Relaxed structures: In0.1875Ga0.8125As0.3125P0.6875/Al0.125Ga0.875P on Al0.125Ga0.875P(001)

Each layer is strained to the substrate's lattice, and an alloy is one quasirandom cell.

Bulk In0.1875Ga0.8125As0.3125P0.6875, strained in its (001) plane (5 As, 13 Ga, 3 In and 11 P atoms), relaxed in r2SCAN+rVV10:
32
Lattice="7.6919 0 0 0 7.6919 0 0 0 11.4371" pbc="T T T"
In 7.687 0.018 0.738
Ga 7.676 3.829 0.748
Ga 3.853 0.071 0.801
Ga 3.854 3.793 0.796
P 1.921 3.843 2.125
P 5.767 3.828 2.141
P 1.999 0.002 2.233
P 5.695 0.009 2.251
Ga 1.914 1.954 3.529
Ga 5.787 1.958 3.534
Ga 1.954 5.736 3.553
Ga 5.739 5.725 3.558
P 7.69 2.019 4.86
P 0.004 5.666 4.877
As 3.86 1.94 4.975
P 3.843 5.746 4.989
In 7.669 0.011 6.323
Ga 0.021 3.823 6.345
Ga 3.82 3.873 6.408
Ga 3.871 7.658 6.38
P 1.914 3.757 7.741
As 5.771 3.843 7.835
As 1.999 0.097 7.862
As 5.7 7.687 7.962
Ga 1.954 2.007 9.32
In 1.907 5.696 9.297
Ga 5.741 1.961 9.372
Ga 5.779 5.725 9.351
P 0.014 2.026 10.67
P 3.836 1.951 10.78
P 7.608 5.666 10.766
As 3.918 5.765 10.873

A superlattice of the two layers (4 Al, 6 As, 40 Ga, 4 In and 42 P atoms), relaxed in r2SCAN:
96
Lattice="7.6919 0 0 0 7.6919 0 0 0 33.484" pbc="T T T"
Ga 0.01 3.863 0.744
Ga 3.844 3.851 0.729
In 0.002 7.674 0.757
Ga 3.846 7.682 0.78
P 1.942 3.861 2.118
P 5.758 3.867 2.099
P 2.011 7.675 2.239
P 5.684 7.668 2.24
Ga 1.93 1.955 3.51
Ga 5.776 1.966 3.482
Ga 1.958 5.733 3.57
Ga 5.736 5.719 3.574
P 7.684 2.02 4.826
P 0.004 5.665 4.888
As 3.87 1.942 4.965
P 3.844 5.744 5.007
In 7.664 0.024 6.322
Ga 0.019 3.813 6.34
Ga 3.821 3.867 6.414
Ga 3.874 7.664 6.387
P 1.912 3.752 7.745
As 5.772 3.839 7.843
As 1.998 0.103 7.87
As 5.699 7.69 7.977
Ga 1.955 2.012 9.336
In 1.909 5.694 9.306
Ga 5.737 1.966 9.389
Ga 5.775 5.721 9.365
P 0.012 2.031 10.681
P 3.835 1.962 10.806
P 7.607 5.663 10.779
As 3.917 5.754 10.903
In 7.686 0.021 12.181
Ga 7.67 3.828 12.204
Ga 3.852 0.076 12.253
Ga 3.857 3.789 12.293
P 1.896 3.841 13.604
P 5.788 3.822 13.637
P 1.995 0.009 13.68
P 5.697 0.026 13.698
Ga 1.884 1.944 15.002
Ga 5.806 1.939 15.038
Ga 1.936 5.752 15.009
Ga 5.754 5.755 15.013
P 0.008 1.925 16.417
As 3.836 1.946 16.431
P 3.843 5.749 16.404
P 0.001 5.772 16.372
Ga 0.003 3.863 17.768
Ga 3.842 3.898 17.84
Ga 3.839 7.643 17.804
Al 0.001 7.68 17.768
P 1.906 3.862 19.171
P 5.784 3.859 19.165
P 1.912 7.677 19.16
P 5.776 7.68 19.152
Ga 1.92 1.922 20.518
Al 5.769 1.92 20.513
Ga 1.911 5.771 20.546
Ga 5.779 5.771 20.539
P 3.846 1.924 21.882
P 7.689 1.921 21.886
P 3.847 5.768 21.893
P 7.69 5.771 21.913
Ga 0.001 0.005 23.262
Ga 3.845 0.002 23.255
Ga 0.001 3.84 23.262
Ga 3.845 3.844 23.256
P 1.922 0 24.621
P 5.77 0.002 24.621
P 1.924 3.844 24.624
P 5.767 3.843 24.624
Ga 1.922 1.92 25.988
Ga 5.771 1.921 25.988
Ga 1.922 5.769 25.985
Ga 5.772 5.769 25.985
P 3.847 1.913 27.345
P 3.846 5.776 27.345
P 0.001 1.919 27.36
P 0.002 5.769 27.359
Ga 0.002 3.845 28.726
Ga 3.847 3.844 28.686
Al 0 7.689 28.732
Ga 3.847 7.691 28.727
P 1.926 0.001 30.101
P 5.768 -0.001 30.103
P 1.949 3.841 30.068
P 5.746 3.837 30.069
Ga 5.746 5.747 31.446
Ga 1.95 5.752 31.444
Ga 1.947 1.936 31.46
Al 5.753 1.934 31.462
P 0.004 2.014 32.784
P 0.005 5.677 32.753
P 3.849 1.91 32.869
P 3.846 5.776 32.853
